Relaxed structures from a DFT study of one HF molecule in organosilicate glass (SiCOH) with one methyl group to each Si (modelled as Si22C22O33H66)

They can include metastable forms, forms that only their symmetry keeps from distorting, and reference structures, such as a clean host or a free molecule. Many lattices were held, and may come from another functional. Learned potentials proposed many of the starting structures, and made any amorphous part.

A cell of the film (22 C, 66 H, 33 O and 22 Si atoms), relaxed in r2SCAN+rVV10:
143
Lattice="11.0894 -0.0019 -0.0105 -0.0254 12.0279 0.3979 -0.02 0.3939 12.4046" pbc="T T T"
Si 4.725 3.522 0.135
C 5.83 2.051 0.181
H 0.972 1.754 0.26
O 1.321 7.095 0.305
C 0.795 2.828 0.377
O 5.557 4.848 0.602
H 10.84 2.957 0.659
O 6.15 7.371 0.967
Si 6.347 8.999 1.09
H 6.196 1.874 1.197
O 3.485 3.322 1.171
O 3.676 6.583 1.263
H 3.964 9.509 1.42
Si 5.225 6.157 1.517
Si 2.098 6.581 1.646
Si 1.941 3.493 1.651
H 8.946 2.505 1.874
H 9.407 4.218 1.859
H 10.053 7.141 1.908
O 7.727 9.261 1.932
O 1.629 5.061 1.983
C 4.883 9.72 1.979
H 4.976 10.807 2.081
H 10.612 12.056 2.115
H 7.728 3.752 2.163
H 8.517 6.32 2.205
H 0.857 10.905 2.21
C 8.772 3.477 2.352
H 0.978 0.41 2.707
C 9.274 6.968 2.654
H 2.005 8.724 2.838
C 0.282 11.633 2.794
H 7.444 12.046 2.873
O 1.776 2.68 3.048
H 4.771 9.299 2.985
C 1.784 7.681 3.085
Si 8.526 8.565 3.166
C 5.481 5.789 3.304
H 0.754 7.636 3.445
H 6.092 0.572 3.451
H 9.719 6.433 3.496
H 4.86 4.931 3.592
H 6.517 5.553 3.562
O 9.698 9.555 3.655
H 5.181 6.643 3.922
H 2.443 7.401 3.916
C 6.969 11.981 3.859
H 6.661 10.941 4.001
Si 9.114 3.371 4.161
Si 10.555 10.812 4.213
O 10.708 3.276 4.449
O 7.445 8.346 4.373
Si 1.187 2.899 4.554
Si 8.145 0.489 4.794
O 8.339 2.096 4.779
O 8.54 4.689 4.919
H 2.092 5.167 4.88
H 4.407 1.463 5.042
O 9.578 11.829 5.014
H 3.821 11.881 4.972
O 1.344 1.481 5.332
O 0.567 10.245 5.274
C 4.013 0.517 5.43
C 2.146 4.217 5.422
H 3.202 3.932 5.493
H 10.361 7.351 5.577
H 0.09 5.792 5.751
Si 7.331 8.173 5.985
C 10.416 6.438 6.179
H 4.894 8.043 6.156
H 5.453 9.729 6.229
Si 2.435 0.8 6.335
Si 8.799 5.55 6.272
H 1.786 4.373 6.444
O 7.569 6.617 6.404
H 1.744 7.871 6.35
H 4.764 12.104 6.46
C 5.668 8.706 6.555
O 8.517 9.08 6.635
O 7.487 12.117 6.633
Si 0.931 10.133 6.855
C 1.929 8.608 7.136
H 2.997 8.841 7.142
H 10.754 6.719 7.181
O 1.789 11.439 7.304
O 8.761 4.538 7.542
O 2.708 1.791 7.601
H 5.602 8.676 7.648
O 10.662 10.119 7.74
H 3.244 6.084 7.907
H 4.606 4.963 8.043
Si 9.184 9.548 8.03
O 9.012 1.197 8.114
H 1.669 8.15 8.095
Si 7.778 12.179 8.229
H 5.856 1.561 8.289
C 3.973 5.658 8.605
C 6.26 0.634 8.713
O 8.265 10.694 8.712
O 0.39 1.771 8.824
Si 1.967 2.069 9.028
H 4.608 6.472 8.966
O 9.236 8.294 9.037
H 5.463 11.89 9.02
Si 8.876 4.614 9.166
Si 9.949 1.719 9.336
O 2.143 3.641 9.402
O 9.93 5.799 9.539
H 6.513 4.158 9.65
H 6.825 5.894 9.565
O 9.47 3.219 9.736
H 3.304 8.654 9.69
H 6.441 0.799 9.78
C 7.231 4.939 9.918
Si 3.1 4.812 9.989
Si 9.952 7.317 10.116
C 2.715 0.964 10.302
O 0.422 7.773 10.251
H 3.793 1.139 10.367
H 2.535 11.948 10.404
C 9.798 0.61 10.803
O 2.181 5.865 10.824
C 3.094 8.587 10.761
O 4.146 4.123 11.029
H 7.286 4.984 11.01
H 10.085 11.618 10.95
Si 1.733 7.4 11.133
H 2.834 9.59 11.116
H 8.765 0.561 11.165
H 7.354 9.741 11.249
H 5.615 10.08 11.228
H 2.285 1.108 11.296
H 4.008 8.274 11.275
H 10.421 0.967 11.628
H 8.008 7.256 11.624
C 9.087 7.399 11.727
H 0.912 3.706 11.809
C 6.528 10.164 11.828
H 6.679 2.587 11.933
H 6.734 11.233 11.959
H 9.253 8.356 12.231
H 5.276 1.546 12.26
H 9.466 6.609 12.381

A cell of the film with one added HF (22 C, 1 F, 67 H, 33 O and 22 Si atoms), relaxed in r2SCAN+rVV10:
145
Lattice="11.7805 -0.0868 0.4694 -0.0951 12.0112 -0.5051 0.4679 -0.5009 11.1745" pbc="T T T"
O 1.156 5.608 -0.022
H 5.149 5.971 0.022
F 5.967 6.366 0.335
O 0.829 10.834 0.277
C 10.417 0.245 0.519
H 10.841 1.253 0.523
H 7.904 9.334 0.63
Si 2.607 5.686 0.708
Si 2.409 10.816 0.67
H 2.931 1.216 1.004
C 8.764 8.795 1.04
H 7.354 11.794 1.013
H 10.258 3.619 1.149
O 2.97 7.214 1.079
O 7.266 2.701 1.168
H 9.323 5.118 1.21
H 5.569 8.909 1.398
H 10.07 0.024 1.534
H 8.376 7.9 1.539
C 3.147 0.433 1.737
H 4.236 0.352 1.801
C 9.62 4.238 1.791
H 9.238 9.439 1.783
O 2.591 9.709 1.843
H 2.574 3.534 1.935
H 0.759 1.431 2.048
C 2.723 4.589 2.181
Si 3.329 8.31 2.249
H 6.114 0.573 2.342
C 5.156 8.551 2.346
H 6.46 10.917 2.275
Si 8.134 3.326 2.406
C 6.948 -0.118 2.486
H 10.238 4.59 2.625
H 3.732 4.683 2.601
H 5.665 7.61 2.581
H 2.773 0.747 2.714
H 0.479 3.046 2.732
C 0.172 1.997 2.773
H 6.677 5.259 2.783
H 10.903 1.864 2.946
H 2.006 4.861 2.962
H 11.261 9.069 3.072
H 5.392 9.274 3.135
O 8.619 2.042 3.311
C 7.014 4.415 3.399
O 9.272 11.58 3.419
Si 8.092 0.566 3.743
H 6.133 3.858 3.732
H 9.756 8.493 3.819
H 1.581 7.622 3.879
C 2.67 7.735 3.879
C 10.654 9.097 3.984
H 3.114 6.772 4.152
H 3.422 11.138 4.205
H 7.51 4.808 4.293
H 4.707 0.419 4.503
Si 0.304 1.348 4.481
Si 10.27 10.831 4.471
O 11.659 11.672 4.53
H 2.936 8.447 4.668
H 11.226 8.626 4.79
H 7.457 8.82 4.864
H 4.117 4.878 5.045
O 1.79 1.563 5.095
H 0.583 4.916 5.054
C 4.09 -0.102 5.241
O 7.323 0.698 5.178
H 6.616 10.31 5.309
H 1.291 9.92 5.378
H 4.664 11.417 5.449
C 7.113 9.422 5.714
O 10.989 2.049 5.847
H 5.473 5.59 5.938
O 9.554 10.877 5.943
C 1.063 4.972 6.039
C 4.533 5.039 6.044
H 1.71 5.854 6.04
Si 2.934 1.029 6.12
H 1.683 4.079 6.159
O 6.231 2.823 6.307
H 6.37 8.832 6.259
H 7.588 6.583 6.447
C 1.043 9.687 6.418
Si 7.206 1.557 6.537
H 3.833 5.662 6.607
H 1.251 8.627 6.587
O 3.652 2.367 6.697
Si 8.535 9.923 6.785
Si 4.847 3.442 6.9
O 8.64 2.078 7.023
H 11.745 9.744 7.01
H 8.258 5.139 7.219
Si 10.226 2.31 7.251
O 9.39 8.643 7.278
O 2.246 0.253 7.374
C 7.961 6.177 7.393
O 10.403 3.887 7.597
O 10.82 6.482 7.603
Si 1.95 10.803 7.564
O 6.53 0.624 7.683
Si 11.534 5.029 7.787
H 5.122 7.821 7.892
O 3.419 10.195 7.936
Si 9.395 7.18 7.986
H 7.139 6.178 8.114
O 8.024 10.743 8.102
H 10.767 0.202 8.377
O 5.007 3.711 8.498
H 1.499 7.782 8.48
C 10.862 1.266 8.615
H 11.917 1.471 8.822
O 0.337 4.969 8.84
H 2.861 6.683 8.783
H 7.888 3.689 8.877
C 5.358 8.27 8.861
H 6.444 8.394 8.928
O 1.116 11.05 8.933
Si 6.984 -0.185 9.02
Si 4.5 9.888 9.115
O 5.589 11.102 9.129
C 2.014 7.2 9.25
H 2.195 2.817 9.257
H 3.095 1.323 9.538
H 10.291 1.456 9.528
O 9.366 7.388 9.595
H 5.068 7.556 9.639
C 2.918 2.332 9.922
C 8.163 3.642 9.933
Si 4.482 3.294 9.976
H 9.249 3.52 9.988
Si 0.856 5.987 10.007
H 2.413 7.896 9.992
O 7.601 0.826 10.115
O 11.261 9.106 10.328
H 7.909 4.604 10.391
O 3.75 9.866 10.548
Si 12.029 10.495 10.692
Si 7.284 2.283 10.795
O 5.661 2.499 10.75
O 4.236 4.718 10.792
Si 10.337 7.854 10.817
H 2.443 2.248 10.905
H 10.021 -0.266 11.022
O 11.358 6.627 11.177

A cell of the film with one added HF (22 C, 1 F, 67 H, 33 O and 22 Si atoms), relaxed in r2SCAN+rVV10:
145
Lattice="11.7805 -0.0868 0.4694 -0.0951 12.0112 -0.5051 0.4679 -0.5009 11.1745" pbc="T T T"
O 1.198 5.681 0.015
O 0.843 10.81 0.325
C 10.479 0.283 0.532
H 10.922 1.283 0.519
Si 2.717 5.738 0.621
H 7.872 9.284 0.645
Si 2.434 10.842 0.688
H 2.826 1.255 1.006
H 10.245 3.517 1.009
O 3.106 7.275 0.966
H 7.302 11.678 1.028
H 9.374 5.049 1.132
C 8.773 8.816 1.055
O 7.21 2.708 1.163
H 10.132 0.087 1.552
H 8.46 7.921 1.604
C 3.133 0.485 1.721
H 4.226 0.463 1.707
C 9.658 4.147 1.686
H 2.799 3.577 1.811
H 9.218 9.516 1.764
O 2.696 9.741 1.841
H 5.634 8.625 1.958
C 6.824 11.82 2.003
H 0.724 1.37 2.065
C 2.876 4.633 2.091
Si 3.217 8.255 2.282
H 6.42 10.863 2.346
H 6.092 0.508 2.36
Si 8.165 3.286 2.36
H 10.323 4.464 2.497
H 3.869 4.772 2.538
H 2.809 0.783 2.721
C 0.225 2.002 2.801
H 0.658 3.005 2.75
H 6.862 5.313 2.841
C 4.99 8.35 2.801
H 2.127 4.836 2.861
H 10.95 1.987 2.998
H 11.228 9.022 3.094
O 8.637 1.979 3.234
H 1.159 7.25 3.203
H 5.328 7.381 3.187
C 7.149 4.421 3.412
O 9.28 11.536 3.394
C 2.119 7.589 3.609
H 5.124 9.08 3.605
Si 8.102 0.523 3.716
H 6.235 3.925 3.752
H 9.716 8.485 3.847
C 10.627 9.069 4.008
H 2.601 6.748 4.116
H 3.471 11.073 4.245
H 7.694 4.746 4.305
H 1.926 8.342 4.373
H 4.705 0.383 4.458
Si 0.324 1.323 4.5
Si 10.269 10.812 4.471
O 11.659 11.651 4.513
H 11.193 8.586 4.811
H 7.521 8.83 4.859
H 4.1 4.907 5.028
O 1.805 1.494 5.133
H 0.704 4.951 5.123
C 4.134 -0.134 5.234
O 7.376 0.694 5.164
H 6.637 10.283 5.322
H 1.244 9.997 5.407
H 4.752 11.423 5.424
C 7.155 9.404 5.719
H 5.526 5.568 5.843
O 11.02 2.029 5.874
O 9.563 10.896 5.947
C 4.576 5.048 6.003
F 3.941 8.427 5.979
Si 2.991 1 6.123
C 1.134 4.98 6.131
O 6.271 2.832 6.228
H 1.797 5.849 6.181
H 6.415 8.782 6.229
H 1.734 4.075 6.268
H 7.719 6.564 6.377
C 0.997 9.746 6.442
Si 7.242 1.574 6.505
O 3.699 2.362 6.642
H 3.938 5.708 6.595
H 1.15 8.674 6.585
H 3.749 9.039 6.696
Si 4.891 3.444 6.844
Si 8.554 9.933 6.796
O 8.662 2.103 7.025
H 11.711 9.86 7.052
Si 10.249 2.323 7.266
H 8.291 5.151 7.273
O 9.431 8.677 7.316
O 2.362 0.233 7.421
C 8.012 6.204 7.37
O 6.547 0.651 7.647
O 10.433 3.901 7.606
O 10.856 6.499 7.625
Si 1.97 10.796 7.588
Si 11.563 5.041 7.831
O 3.429 10.057 7.901
H 7.137 6.264 8.022
Si 9.432 7.202 7.998
H 5.316 7.83 7.974
O 8.025 10.765 8.101
H 10.734 0.227 8.441
O 5.079 3.661 8.441
H 1.456 7.78 8.449
C 10.866 1.293 8.65
H 11.929 1.474 8.841
H 2.846 6.719 8.759
H 7.779 3.744 8.893
Si 6.98 -0.157 8.988
C 5.418 8.271 8.97
O 1.203 11.044 8.989
Si 4.529 9.877 9.131
O 5.562 11.128 9.053
H 2.194 2.846 9.152
C 1.995 7.231 9.225
H 6.486 8.409 9.173
O 12.096 4.897 9.371
H 3.06 1.345 9.5
H 10.313 1.526 9.564
O 9.388 7.394 9.613
H 5.032 7.548 9.696
C 2.899 2.369 9.841
Si 4.476 3.317 9.911
C 8.052 3.699 9.95
H 2.389 7.952 9.946
H 9.142 3.646 10.014
Si 0.872 6.018 10.04
O 7.575 0.851 10.098
O 11.267 9.14 10.338
H 7.737 4.646 10.408
O 3.738 9.935 10.527
O 4.232 4.754 10.643
O 5.598 2.478 10.741
Si 12.068 10.503 10.727
H 2.41 2.335 10.822
Si 7.217 2.293 10.792
Si 10.355 7.88 10.834
H 10.081 -0.224 11.038
O 11.38 6.669 11.218

A cell of the film with one added HF (22 C, 1 F, 67 H, 33 O and 22 Si atoms), relaxed in r2SCAN+rVV10:
145
Lattice="11.7805 -0.0868 0.4694 -0.0951 12.0112 -0.5051 0.4679 -0.5009 11.1745" pbc="T T T"
O 1.176 5.54 -0.123
O 0.841 10.804 0.291
C 10.418 0.195 0.517
H 10.844 1.202 0.535
Si 2.6 5.68 0.669
H 7.932 9.199 0.741
Si 2.427 10.829 0.674
H 2.837 1.244 0.981
O 2.836 7.245 1.01
H 10.195 3.474 1.05
C 8.839 8.71 1.11
H 5.502 8.898 1.078
H 7.292 11.665 1.093
O 7.171 2.714 1.239
H 9.319 5.006 1.155
H 10.052 -0.031 1.524
H 4.222 0.444 1.701
C 3.128 0.473 1.699
C 9.624 4.121 1.726
H 11.302 6.727 1.709
H 8.531 7.811 1.655
H 9.32 9.391 1.815
O 2.674 9.745 1.857
H 2.521 3.577 1.964
H 5.632 7.375 1.968
C 5.208 8.386 2.001
H 0.755 1.444 2.081
C 6.803 11.826 2.06
C 2.664 4.639 2.186
Si 3.362 8.293 2.155
H 6.088 0.529 2.398
Si 8.14 3.278 2.432
H 6.372 10.882 2.4
H 10.302 4.464 2.512
H 3.656 4.739 2.643
F 11.54 6.592 2.622
H 2.793 0.773 2.695
C 0.142 2 2.792
H 0.428 3.055 2.753
H 5.665 8.91 2.847
H 10.88 1.84 2.947
H 1.913 4.945 2.92
H 6.87 5.324 2.957
H 11.273 9.039 3.187
O 8.607 1.97 3.306
C 7.147 4.415 3.505
O 9.247 11.525 3.47
Si 8.072 0.514 3.788
H 6.227 3.926 3.841
C 2.842 7.756 3.844
H 1.754 7.64 3.902
H 9.762 8.475 3.907
H 3.301 6.801 4.116
C 10.651 9.085 4.086
H 3.416 11.175 4.205
H 7.705 4.711 4.4
H 4.667 0.487 4.513
Si 0.266 1.356 4.501
Si 10.268 10.821 4.534
O 11.65 11.676 4.55
H 3.151 8.494 4.592
H 11.213 8.605 4.893
H 7.509 8.873 4.914
H 0.54 4.974 4.976
O 1.745 1.597 5.122
H 4.101 4.876 5.074
C 4.064 -0.056 5.247
O 7.327 0.685 5.229
H 1.306 9.935 5.366
H 6.614 10.321 5.392
H 4.65 11.474 5.45
C 7.141 9.442 5.777
O 10.927 2.028 5.864
C 1.03 4.994 5.957
H 5.455 5.588 5.97
H 1.695 5.864 5.969
O 9.572 10.91 6.017
Si 2.893 1.051 6.137
H 1.634 4.087 6.053
C 4.514 5.039 6.074
O 6.182 2.804 6.301
H 6.418 8.813 6.304
H 7.705 6.553 6.386
C 1.115 9.644 6.403
H 1.43 8.604 6.522
Si 7.177 1.563 6.571
H 3.812 5.665 6.63
O 3.603 2.385 6.729
Si 4.818 3.439 6.928
Si 8.548 9.963 6.858
H 11.813 9.594 7.033
O 8.594 2.113 7.076
Si 10.185 2.343 7.267
H 8.23 5.153 7.327
O 2.202 0.255 7.377
C 7.972 6.213 7.393
O 9.392 8.693 7.395
O 10.361 3.934 7.549
O 10.82 6.523 7.549
Si 1.962 10.796 7.56
O 6.507 0.638 7.727
Si 11.514 5.057 7.714
H 5.145 7.874 7.869
O 3.454 10.249 7.938
H 7.089 6.311 8.031
Si 9.408 7.192 8.008
O 8.033 10.792 8.164
H 1.457 7.786 8.436
H 10.722 0.284 8.481
O 5.015 3.687 8.52
C 10.841 1.356 8.665
H 2.851 6.716 8.697
H 11.905 1.551 8.831
C 5.365 8.299 8.853
H 6.451 8.414 8.941
O 1.112 10.999 8.929
H 7.733 3.777 8.977
Si 6.984 -0.144 9.071
Si 4.515 9.918 9.126
H 2.186 2.793 9.207
O 12.084 4.905 9.242
C 2.002 7.208 9.187
O 5.606 11.126 9.195
H 3.088 1.312 9.545
H 10.301 1.6 9.585
O 9.424 7.294 9.637
H 5.049 7.566 9.604
C 2.891 2.327 9.903
Si 0.895 5.952 9.941
H 2.398 7.898 9.935
Si 4.453 3.299 9.998
C 8.026 3.73 10.028
O 7.613 0.881 10.148
H 9.119 3.685 10.069
O 11.284 9.052 10.354
H 7.712 4.671 10.498
O 3.747 9.862 10.545
Si 12.044 10.455 10.702
O 5.593 2.441 10.777
O 4.233 4.705 10.801
H 2.386 2.261 10.872
Si 7.214 2.302 10.858
Si 10.379 7.802 10.852
H 10.035 -0.307 11.002
O 11.429 6.58 11.238

A cell of the film with one added HF (22 C, 1 F, 67 H, 33 O and 22 Si atoms), relaxed in r2SCAN+rVV10:
145
Lattice="11.7805 -0.0868 0.4694 -0.0951 12.0112 -0.5051 0.4679 -0.5009 11.1745" pbc="T T T"
O 1.065 5.586 0.113
O 0.859 10.74 0.292
C 10.489 0.224 0.543
H 10.937 1.222 0.539
H 7.903 9.391 0.697
Si 2.45 10.802 0.652
Si 2.547 5.683 0.791
H 2.772 1.222 0.884
H 10.1 3.47 0.868
H 5.489 8.983 0.897
H 9.263 5.018 1.009
O 2.817 7.239 1.146
C 8.781 8.866 1.086
H 7.219 11.713 1.08
O 7.122 2.701 1.202
H 4.22 0.488 1.547
H 10.141 0.018 1.561
C 3.127 0.479 1.603
C 9.578 4.131 1.57
H 8.423 7.994 1.643
H 5.676 7.402 1.661
C 5.284 8.415 1.81
H 9.286 9.537 1.783
O 2.734 9.772 1.877
H 0.78 1.446 2.111
H 2.58 3.567 2.07
Si 3.467 8.337 2.168
H 10.296 4.462 2.324
C 2.708 4.63 2.296
H 6.04 0.577 2.426
Si 8.124 3.306 2.356
H 6.343 10.933 2.42
C 6.857 -0.135 2.567
H 2.835 0.792 2.608
H 5.851 8.869 2.629
H 3.724 4.751 2.691
C 0.174 2.028 2.805
H 0.483 3.076 2.751
H 10.913 1.889 2.947
H 6.763 5.297 2.86
H 2.002 4.904 3.087
H 11.292 9.135 3.07
O 8.623 2.006 3.238
C 7.122 4.432 3.431
O 9.23 11.57 3.446
Si 8.062 0.573 3.753
H 6.249 3.903 3.828
H 9.817 8.495 3.818
C 3.133 7.869 3.927
C 10.691 9.132 3.986
H 2.063 7.722 4.108
H 3.388 11.231 4.109
H 3.65 6.941 4.189
H 7.713 4.795 4.277
H 4.625 0.56 4.442
Si 0.263 1.396 4.519
Si 10.242 10.84 4.496
H 3.488 8.646 4.615
F 10.177 4.395 4.697
H 11.286 8.668 4.779
H 7.452 8.806 4.924
H 10.417 3.534 5.041
O 11.692 -0.275 5.103
H 4.054 4.844 5.093
C 4.046 -0.019 5.168
O 7.328 0.775 5.197
O 1.706 1.621 5.21
H 0.626 5.003 5.179
H 6.621 10.312 5.344
H 4.658 11.485 5.328
H 1.383 9.832 5.38
O 10.897 2.155 5.823
C 7.1 9.42 5.762
H 5.48 5.534 5.889
O 9.533 10.86 5.97
Si 2.909 1.045 6.148
C 4.525 5.029 6.063
C 1.074 4.981 6.178
H 1.675 4.072 6.271
H 1.739 5.846 6.26
H 6.341 8.843 6.298
O 6.222 2.842 6.417
H 7.662 6.544 6.416
C 1.075 9.642 6.412
Si 7.187 1.563 6.592
H 3.878 5.705 6.628
H 1.233 8.58 6.624
O 3.639 2.363 6.745
Si 8.527 9.911 6.832
Si 4.817 3.456 6.97
H 11.78 9.746 6.953
O 8.621 2.049 7.127
Si 10.204 2.301 7.315
H 8.279 5.119 7.254
O 9.384 8.632 7.324
O 2.279 0.203 7.388
C 7.971 6.159 7.394
Si 1.984 10.747 7.566
O 6.507 0.572 7.684
O 10.389 3.857 7.71
O 10.808 6.466 7.716
Si 11.517 5.011 7.898
H 5.201 7.788 7.869
O 3.453 10.128 7.919
Si 9.374 7.17 8.039
H 7.101 6.172 8.057
O 8.042 10.752 8.146
H 10.83 0.141 8.301
H 1.484 7.689 8.532
C 10.924 1.195 8.577
O 4.924 3.746 8.563
H 11.98 1.412 8.765
H 7.628 3.748 8.927
H 2.832 6.59 8.897
C 5.379 8.207 8.864
O 1.163 10.986 8.946
Si 6.969 -0.2 9.041
H 6.461 8.318 9
Si 4.521 9.825 9.108
O 5.599 11.046 9.146
H 2.088 2.893 9.249
C 1.986 7.134 9.332
O 12.066 4.84 9.426
H 10.375 1.347 9.512
H 2.943 1.368 9.518
O 9.302 7.399 9.65
H 5.03 7.471 9.596
C 2.786 2.374 9.915
Si 4.364 3.317 10.032
H 9.029 3.643 9.999
C 7.936 3.697 9.973
H 2.382 7.855 10.05
O 7.54 0.85 10.126
Si 0.806 5.955 10.115
O 11.255 9.085 10.322
H 7.638 4.64 10.449
O 3.764 9.797 10.536
Si 12.067 10.443 10.704
Si 7.137 2.278 10.828
O 5.512 2.429 10.771
Si 10.31 7.864 10.848
H 2.288 2.292 10.888
O 4.129 4.702 10.868
H 10.087 -0.27 11.053
O 11.3 6.627 11.234

A cell of the film with one added HF (22 C, 1 F, 67 H, 33 O and 22 Si atoms), relaxed in r2SCAN+rVV10:
145
Lattice="11.7805 -0.0868 0.4694 -0.0951 12.0112 -0.5051 0.4679 -0.5009 11.1745" pbc="T T T"
O 1.141 5.644 0.005
O 0.823 10.936 0.265
C 10.4 0.308 0.49
H 10.835 1.312 0.474
Si 2.67 5.643 0.584
H 7.812 9.234 0.674
Si 2.385 10.825 0.705
O 3.122 7.161 0.932
H 7.39 11.7 1.009
C 8.713 8.763 1.082
H 3.168 1.169 1.226
O 7.375 2.704 1.171
H 10.336 3.668 1.228
H 9.395 5.157 1.339
H 10.056 0.108 1.51
H 8.402 7.857 1.613
H 2.718 3.471 1.765
H 5.498 8.794 1.801
H 9.149 9.455 1.805
O 2.481 9.601 1.763
C 3.169 0.348 1.95
C 9.688 4.254 1.887
H 0.779 1.442 2.027
C 2.821 4.523 2.045
H 4.215 0.136 2.189
Si 3.157 8.188 2.212
H 6.172 0.571 2.276
H 6.437 10.918 2.292
Si 8.197 3.312 2.444
C 6.973 -0.148 2.467
H 3.818 4.64 2.487
C 0.193 2.014 2.749
H 0.515 3.058 2.71
H 10.294 4.577 2.741
C 4.93 8.453 2.674
H 2.079 4.734 2.819
H 6.737 5.251 2.824
H 2.681 0.678 2.867
H 10.927 1.891 2.915
H 5.388 7.52 3.024
H 11.268 9.048 3.077
H 1.147 7.154 3.179
O 8.654 2.011 3.333
C 7.043 4.385 3.423
O 9.302 11.536 3.392
H 5.037 9.191 3.476
C 2.126 7.464 3.563
Si 8.125 0.524 3.727
H 6.144 3.826 3.705
H 9.773 8.489 3.854
H 2.61 6.585 3.998
C 10.679 9.086 4
H 7.507 4.749 4.346
H 3.44 11.067 4.266
H 1.965 8.179 4.37
Si 0.319 1.357 4.454
Si 10.306 10.825 4.466
O 11.688 11.679 4.496
H 4.748 0.331 4.578
H 11.264 8.613 4.795
H 7.534 8.855 4.878
O 1.813 1.563 5.05
H 0.681 4.971 5.106
O 7.369 0.631 5.168
H 4.151 4.966 5.182
C 4.091 -0.161 5.301
H 6.67 10.327 5.323
H 1.313 9.951 5.382
H 4.622 11.368 5.554
C 7.179 9.449 5.73
O 11.016 2.056 5.838
H 4.277 7.055 5.848
F 4.155 7.987 5.825
O 9.609 10.911 5.946
Si 2.916 1.005 6.104
C 1.111 5.005 6.113
O 6.221 2.765 6.179
H 1.72 4.106 6.25
C 4.567 5.026 6.192
H 5.524 5.561 6.171
H 1.756 5.888 6.162
H 6.435 8.849 6.259
H 7.721 6.607 6.36
C 1.182 9.614 6.415
Si 7.232 1.54 6.489
H 1.624 8.619 6.508
O 3.64 2.349 6.667
Si 8.588 9.968 6.801
Si 4.886 3.346 6.897
H 3.861 5.541 6.855
O 8.642 2.128 6.969
H 11.887 9.444 7.074
Si 10.23 2.342 7.225
O 2.173 0.267 7.347
H 8.236 5.192 7.29
O 9.451 8.701 7.32
C 7.984 6.253 7.364
O 10.406 3.921 7.568
O 10.833 6.512 7.624
Si 1.96 10.819 7.566
O 6.563 0.642 7.664
Si 11.536 5.054 7.814
H 5.341 8.039 7.896
H 7.105 6.356 8.006
Si 9.419 7.228 8.002
O 3.458 10.335 7.994
O 8.076 10.799 8.112
H 10.729 0.253 8.415
O 5.151 3.483 8.486
H 1.388 7.831 8.515
C 10.838 1.322 8.617
H 11.897 1.516 8.818
H 2.786 6.764 8.759
H 7.862 3.816 8.942
C 5.377 8.367 8.938
O 1.057 11.032 8.894
Si 7.035 -0.125 9.019
H 2.319 2.448 9.188
H 6.427 8.44 9.243
Si 4.533 9.992 9.163
O 5.651 11.183 9.171
C 1.942 7.253 9.26
O 12.073 4.9 9.351
H 10.271 1.553 9.522
H 3.333 1.067 9.622
O 9.359 7.407 9.616
H 4.906 7.594 9.555
C 3.055 2.085 9.912
Si 4.53 3.183 9.962
C 8.128 3.77 10
Si 0.828 6.009 10.041
H 2.353 7.948 9.998
O 7.673 0.923 10.068
H 9.22 3.737 10.071
O 11.22 9.138 10.406
H 7.792 4.706 10.465
O 4.145 4.637 10.582
O 3.771 9.984 10.586
Si 12.003 10.539 10.691
Si 7.328 2.333 10.824
H 2.557 2.037 10.886
O 5.706 2.506 10.858
Si 10.311 7.868 10.86
H 10.002 -0.206 10.996
O 11.329 6.643 11.222
